Relaxed structures from a DFT study of the reaction O-H* + Sn(NMe2)4 → O-Sn(NMe2)3* + HNMe2 (first ligand exchange) on amorphous SiO2 with 4.1 OH per nm²

They can include metastable forms and reference structures, such as a clean host or a free molecule. Learned potentials proposed many of the starting structures, and made any amorphous part.

A slab (C6H29N3O60Si29Sn), relaxed in r2SCAN+rVV10 with the first 34 atoms held:
128
Lattice="12.0481 0 0 -0.1842 12.0409 0 0 0 27.5" pbc="T T F"
H 6.495 8.504 6
H 1.397 2.37 6.221
H 5.891 4.253 6.189
H 11.44 11.547 6.235
O 0.269 11.591 6.618
O 0.771 2.226 6.933
O 8.161 3.645 7.092
H 10.633 4.226 7.212
Si 6.606 3.958 7.436
Si 6.571 8.685 7.449
Si 0.771 0.764 7.654
O 7.192 10.182 7.743
H 2.94 4.14 7.884
Si 9.444 3.98 8.027
O 5.941 2.668 8.148
O 7.549 7.546 8.092
O 5.076 8.57 8.086
O 2.237 0.405 8.21
O 6.488 5.182 8.481
O 9.145 0.083 8.704
O 11.695 0.874 8.784
O 9.067 5.368 8.81
O 3.884 10.753 8.875
O 9.703 2.679 8.951
Si 7.654 6.183 8.968
Si 7.948 10.878 9
Si 3.326 0.06 9.347
Si 10.2 1.178 9.301
Si 4.285 9.267 9.312
O 8.806 9.659 9.647
O 2.968 8.441 9.835
O 6.863 11.426 10.101
O 5.329 9.28 10.562
O 2.308 11.819 10.685
Si 3.018 4.293 9.327
O 3.018 5.889 9.461
O 4.471 1.163 9.66
Si 5.367 2.513 9.669
O 4.385 3.745 9.99
O 1.805 3.583 10.138
O 7.313 6.416 10.535
Si 2.848 7.02 10.57
O 6.527 2.617 10.812
O 10.349 1.095 10.902
Si 9.194 9.47 11.216
O 1.402 6.785 11.267
O 11.722 3.282 11.533
O 10.679 9.988 11.509
O 4.128 7.031 11.581
Si 1.289 3.309 11.651
O 8.996 7.955 11.709
Si 7.108 11.492 11.706
O 9.039 3.183 11.768
Si 10.45 2.366 11.913
Si 4.959 8.403 11.911
O 7.967 0.861 12.046
Si 7.611 2.434 12.01
Si 7.651 7.081 11.962
Si 2.001 0.278 12.139
O 8.17 10.354 12.102
O 1.936 1.913 12.206
O 0.33 11.774 12.374
O 6.402 7.992 12.494
O 1.697 4.572 12.619
Si 1.175 6.118 12.734
O 5.864 11.332 12.73
Si 11.409 10.579 12.825
O 3.973 9.265 12.851
O 7.937 6.05 13.168
O 11.711 6.15 13.327
O 2.758 11.629 13.273
O 10.726 1.843 13.403
O 0.207 9.32 13.393
O 7.133 2.767 13.52
O 1.965 7.181 13.694
O 10.341 11.237 13.87
Si 3.371 10.283 13.957
H 3.046 3.007 14.4
Si 1.171 8.451 14.364
Si 5.959 11.288 14.381
Si 10.341 0.71 14.499
H 8.026 10.432 14.537
Si 8.265 6.465 14.718
O 9.722 7.203 14.722
Si 11.203 6.58 14.833
O 8.785 1.001 14.853
Si 7.402 1.872 14.879
H 3.821 5.278 14.877
O 2.291 9.489 14.883
O 7.133 10.267 14.865
O 4.573 10.694 14.939
O 6.252 0.737 14.96
H 7.032 8.316 15.141
H 1.713 2.315 15.326
C 2.596 2.955 15.397
O 7.13 7.382 15.384
O 0.181 7.722 15.434
O 8.418 5.114 15.621
O 11.316 0.782 15.761
N 2.236 4.298 15.83
H 9.356 4.942 15.83
O 11.16 5.296 15.81
C 3.379 5.2 15.878
H 7.563 3.73 16.047
H 3.326 2.477 16.065
O 7.278 2.802 16.175
H 3.075 6.204 16.177
H 11.479 1.632 16.275
H 4.164 4.852 16.562
Sn 0.608 4.581 16.951
H 9.804 3.502 17.434
N 11.793 2.782 17.456
H 1.612 1.88 17.866
C 10.469 2.923 18.075
H 11.737 7.692 18.142
H 10.021 1.931 18.191
C 0.625 1.984 18.322
H 2.199 7.366 18.328
H 0.202 0.981 18.431
H 10.691 6.293 18.435
N 0.703 5.848 18.514
H 2.797 5.739 18.712
C 11.636 6.762 18.717
C 1.979 6.441 18.88
H 10.512 3.398 19.064
H 0.74 2.419 19.323
H 11.573 7.023 19.78
H 1.97 6.689 19.949

A slab (C6H29N3O60Si29Sn), relaxed in r2SCAN+rVV10 with the first 34 atoms held:
128
Lattice="12.0481 0 0 -0.1842 12.0409 0 0 0 27.5" pbc="T T F"
H 6.495 8.504 6
H 1.397 2.37 6.221
H 5.891 4.253 6.189
H 11.44 11.547 6.235
O 0.269 11.591 6.618
O 0.771 2.226 6.933
O 8.161 3.645 7.092
H 10.633 4.226 7.212
Si 6.606 3.958 7.436
Si 6.571 8.685 7.449
Si 0.771 0.764 7.654
O 7.192 10.182 7.743
H 2.94 4.14 7.884
Si 9.444 3.98 8.027
O 5.941 2.668 8.148
O 7.549 7.546 8.092
O 5.076 8.57 8.086
O 2.237 0.405 8.21
O 6.488 5.182 8.481
O 9.145 0.083 8.704
O 11.695 0.874 8.784
O 9.067 5.368 8.81
O 3.884 10.753 8.875
O 9.703 2.679 8.951
Si 7.654 6.183 8.968
Si 7.948 10.878 9
Si 3.326 0.06 9.347
Si 10.2 1.178 9.301
Si 4.285 9.267 9.312
O 8.806 9.659 9.647
O 2.968 8.441 9.835
O 6.863 11.426 10.101
O 5.329 9.28 10.562
O 2.308 11.819 10.685
Si 3.015 4.295 9.328
O 3.011 5.89 9.467
O 4.471 1.164 9.66
Si 5.366 2.514 9.67
O 4.383 3.746 9.99
O 1.802 3.584 10.137
O 7.314 6.418 10.535
Si 2.847 7.022 10.576
O 6.526 2.619 10.813
O 10.349 1.095 10.902
Si 9.197 9.471 11.215
O 1.404 6.792 11.282
O 11.723 3.283 11.537
O 10.683 9.988 11.502
O 4.13 7.033 11.584
Si 1.29 3.312 11.652
O 8.997 7.956 11.71
Si 7.109 11.492 11.705
O 9.04 3.183 11.768
Si 10.45 2.365 11.913
Si 4.96 8.405 11.912
O 7.967 0.861 12.044
Si 7.611 2.435 12.01
Si 7.652 7.083 11.962
Si 2.003 0.281 12.138
O 8.174 10.356 12.101
O 1.94 1.915 12.203
O 0.33 11.781 12.371
O 6.404 7.996 12.494
O 1.701 4.571 12.621
Si 1.18 6.117 12.748
O 5.867 11.33 12.73
Si 11.417 10.576 12.816
O 3.972 9.268 12.851
O 7.935 6.047 13.165
O 11.717 6.137 13.348
O 2.761 11.633 13.271
O 10.726 1.839 13.403
O 0.228 9.322 13.371
O 7.137 2.765 13.523
O 1.967 7.176 13.714
O 10.346 11.228 13.863
Si 3.371 10.287 13.957
H 3.028 2.955 14.387
Si 1.174 8.458 14.367
Si 5.961 11.286 14.38
Si 10.342 0.7 14.493
H 8.025 10.422 14.531
Si 8.263 6.458 14.715
O 9.719 7.197 14.725
O 8.786 0.991 14.85
Si 11.207 6.591 14.846
Si 7.406 1.866 14.878
H 3.804 5.252 14.934
O 2.291 9.497 14.884
O 7.133 10.262 14.864
O 4.574 10.696 14.939
O 6.255 0.734 14.96
H 7.027 8.307 15.139
H 1.664 2.267 15.272
C 2.559 2.886 15.374
O 7.129 7.375 15.384
O 0.161 7.755 15.428
O 8.419 5.106 15.615
O 11.317 0.769 15.757
N 2.224 4.221 15.845
H 9.354 4.95 15.849
C 3.38 5.1 15.933
O 11.169 5.325 15.851
H 3.267 2.372 16.039
H 7.568 3.723 16.046
O 7.289 2.794 16.177
H 11.463 1.615 16.279
H 3.096 6.078 16.326
H 4.172 4.682 16.571
Sn 0.602 4.548 16.955
H 9.769 3.484 17.433
N 11.755 2.759 17.477
H 1.575 1.865 17.902
H 11.164 6.975 18.018
C 10.423 2.894 18.076
H 9.971 1.902 18.171
C 0.58 1.952 18.342
N 0.963 6.012 18.281
H 0.165 0.943 18.425
H 2.811 5.169 18.825
C -0.083 6.896 18.753
H 0.324 7.904 18.9
H 10.447 3.355 19.073
C 2.053 5.849 19.222
H 0.675 2.366 19.355
H 2.541 6.815 19.401
H 11.529 6.568 19.708
H 1.723 5.458 20.197

A slab (C6H29N3O60Si29Sn), relaxed in r2SCAN+rVV10 with the first 34 atoms held:
128
Lattice="12.0481 0 0 -0.1842 12.0409 0 0 0 27.5" pbc="T T F"
H 6.495 8.504 6
H 1.397 2.37 6.221
H 5.891 4.253 6.189
H 11.44 11.547 6.236
O 0.269 11.59 6.618
O 0.771 2.226 6.933
O 8.161 3.645 7.092
H 10.634 4.226 7.212
Si 6.606 3.958 7.436
Si 6.571 8.685 7.449
Si 0.771 0.764 7.654
O 7.192 10.182 7.744
H 2.94 4.14 7.884
Si 9.444 3.98 8.027
O 5.941 2.668 8.148
O 7.549 7.546 8.092
O 5.076 8.57 8.086
O 2.237 0.405 8.21
O 6.488 5.182 8.481
O 9.145 0.083 8.704
O 11.695 0.874 8.784
O 9.067 5.368 8.81
O 3.884 10.753 8.875
O 9.703 2.679 8.951
Si 7.654 6.183 8.968
Si 7.948 10.878 9
Si 3.326 0.06 9.346
Si 10.2 1.178 9.301
Si 4.285 9.267 9.312
O 8.806 9.659 9.647
O 2.968 8.441 9.835
O 6.863 11.426 10.101
O 5.329 9.28 10.562
O 2.308 11.819 10.685
Si 3.017 4.293 9.328
O 3.017 5.889 9.462
O 4.471 1.163 9.66
Si 5.367 2.513 9.67
O 4.385 3.745 9.991
O 1.805 3.583 10.138
O 7.315 6.417 10.535
Si 2.849 7.02 10.571
O 6.527 2.617 10.812
O 10.349 1.095 10.902
Si 9.195 9.471 11.215
O 1.403 6.786 11.269
O 11.723 3.282 11.533
O 10.681 9.988 11.507
O 4.129 7.031 11.582
Si 1.289 3.309 11.651
O 8.997 7.956 11.709
Si 7.108 11.492 11.706
O 9.04 3.183 11.767
Si 10.45 2.365 11.913
Si 4.96 8.403 11.911
O 7.967 0.861 12.046
Si 7.611 2.435 12.01
Si 7.652 7.082 11.962
Si 2.002 0.278 12.139
O 8.172 10.355 12.101
O 1.937 1.913 12.207
O 0.331 11.775 12.375
O 6.404 7.994 12.493
O 1.697 4.571 12.62
Si 1.176 6.117 12.737
O 5.865 11.331 12.73
Si 11.41 10.578 12.824
O 3.974 9.265 12.852
O 7.937 6.05 13.168
O 11.712 6.149 13.331
O 2.76 11.629 13.272
O 10.725 1.843 13.403
O 0.209 9.319 13.392
O 7.135 2.767 13.521
O 1.966 7.181 13.696
O 10.34 11.235 13.868
Si 3.372 10.283 13.957
H 3.075 3.054 14.4
Si 1.172 8.451 14.365
Si 5.96 11.289 14.38
Si 10.341 0.708 14.498
H 8.027 10.432 14.534
Si 8.264 6.467 14.717
O 9.721 7.205 14.723
Si 11.203 6.582 14.835
O 8.785 0.998 14.853
Si 7.403 1.871 14.879
H 3.829 5.33 14.927
O 2.291 9.49 14.883
O 7.134 10.268 14.865
O 4.573 10.695 14.94
O 6.253 0.737 14.959
H 7.033 8.32 15.139
H 1.726 2.345 15.288
C 2.606 2.986 15.386
O 7.13 7.386 15.382
O 0.18 7.725 15.434
O 8.415 5.117 15.621
O 11.318 0.779 15.759
N 2.235 4.322 15.834
H 9.353 4.946 15.834
O 11.156 5.3 15.816
C 3.374 5.225 15.919
H 7.563 3.73 16.046
H 3.324 2.498 16.061
O 7.281 2.801 16.175
H 3.063 6.22 16.24
H 11.485 1.63 16.272
H 4.151 4.861 16.606
Sn 0.602 4.582 16.954
N 11.8 2.775 17.449
H 9.804 3.477 17.43
H 1.625 1.883 17.853
C 10.476 2.907 18.071
H 10.037 1.911 18.193
H 11.82 7.738 18.17
C 0.639 1.98 18.312
H 0.223 0.974 18.42
H 10.703 6.379 18.369
N 0.687 5.84 18.523
H 2.254 7.294 18.45
C 11.653 6.795 18.709
H 2.765 5.63 18.792
C 1.972 6.36 18.959
H 10.517 3.386 19.058
H 0.753 2.414 19.314
H 11.553 7.025 19.776
H 1.935 6.569 20.035

A slab (C6H29N3O60Si29Sn), relaxed in r2SCAN+rVV10 with the first 34 atoms held:
128
Lattice="12.0481 0 0 -0.1842 12.0409 0 0 0 27.5" pbc="T T F"
H 6.495 8.504 6
H 1.397 2.37 6.221
H 5.891 4.253 6.189
H 11.44 11.547 6.235
O 0.269 11.591 6.618
O 0.771 2.226 6.933
O 8.161 3.645 7.092
H 10.633 4.226 7.212
Si 6.606 3.958 7.436
Si 6.571 8.685 7.449
Si 0.771 0.764 7.654
O 7.192 10.182 7.743
H 2.94 4.14 7.884
Si 9.444 3.98 8.027
O 5.941 2.668 8.148
O 7.549 7.546 8.092
O 5.076 8.57 8.086
O 2.237 0.405 8.21
O 6.488 5.182 8.481
O 9.145 0.083 8.704
O 11.695 0.874 8.784
O 9.067 5.368 8.81
O 3.884 10.753 8.875
O 9.703 2.679 8.951
Si 7.654 6.183 8.968
Si 7.948 10.878 9
Si 3.326 0.06 9.347
Si 10.2 1.178 9.301
Si 4.285 9.267 9.312
O 8.806 9.659 9.647
O 2.968 8.441 9.835
O 6.863 11.426 10.101
O 5.329 9.28 10.562
O 2.308 11.819 10.685
Si 3.015 4.294 9.328
O 3.003 5.889 9.472
O 4.47 1.165 9.66
Si 5.365 2.515 9.669
O 4.385 3.749 9.989
O 1.805 3.573 10.131
O 7.313 6.417 10.535
Si 2.843 7.023 10.579
O 6.526 2.618 10.812
O 10.35 1.096 10.901
Si 9.195 9.471 11.216
O 1.403 6.794 11.292
O 11.725 3.286 11.53
O 10.68 9.99 11.51
Si 1.292 3.309 11.646
O 4.128 7.034 11.584
O 8.996 7.956 11.708
Si 7.109 11.494 11.705
O 9.041 3.186 11.763
Si 10.451 2.37 11.908
Si 4.959 8.405 11.912
O 7.969 0.863 12.045
Si 7.613 2.437 12.008
Si 7.651 7.083 11.962
Si 2.003 0.279 12.138
O 8.173 10.357 12.102
O 1.938 1.913 12.204
O 0.331 11.777 12.374
O 6.404 7.997 12.492
O 1.708 4.569 12.611
O 5.866 11.334 12.73
Si 1.185 6.111 12.758
Si 11.415 10.578 12.824
O 3.975 9.268 12.854
O 7.934 6.051 13.167
O 2.761 11.631 13.272
O 10.728 1.846 13.398
O 11.725 6.126 13.365
O 0.219 9.321 13.386
O 7.14 2.77 13.52
O 1.974 7.18 13.715
O 10.35 11.238 13.874
Si 3.374 10.287 13.959
H 2.963 3.059 14.41
Si 1.176 8.455 14.368
Si 5.963 11.292 14.38
Si 10.346 0.714 14.492
H 8.028 10.428 14.524
Si 8.264 6.475 14.715
O 9.722 7.211 14.711
O 8.794 1.006 14.857
Si 7.409 1.877 14.879
Si 11.203 6.588 14.856
O 2.294 9.495 14.888
O 7.138 10.271 14.862
O 4.576 10.701 14.94
O 6.262 0.74 14.959
H 1.473 2.46 15.143
H 3.912 5.15 15.089
H 7.037 8.332 15.133
C 2.396 3.009 15.344
O 7.133 7.399 15.376
O 0.175 7.743 15.438
O 8.414 5.127 15.622
O 11.33 0.793 15.752
N 2.113 4.369 15.795
H 9.35 4.982 15.867
O 11.133 5.34 15.878
H 7.567 3.738 16.042
C 3.34 5.123 16.023
H 2.997 2.432 16.062
O 7.287 2.809 16.173
H 11.483 1.641 16.256
H 3.122 6.156 16.294
H 3.984 4.684 16.797
Sn 0.553 4.595 17.042
H 9.739 3.499 17.406
N 11.732 2.798 17.524
H 1.937 7.305 17.674
H 9.912 1.824 17.908
H 1.547 1.927 18.002
C 10.347 2.824 18.007
H 0.352 7.832 18.25
H 0.138 0.926 18.359
C 0.523 1.951 18.379
C 1.21 7.185 18.477
N 0.844 5.786 18.65
H 10.264 3.125 19.058
H 0.543 2.286 19.425
H 1.674 7.546 19.402
H 10.985 6.142 19.572
C 11.938 5.617 19.737
H 11.725 4.56 19.903
H 0.327 6.012 20.662
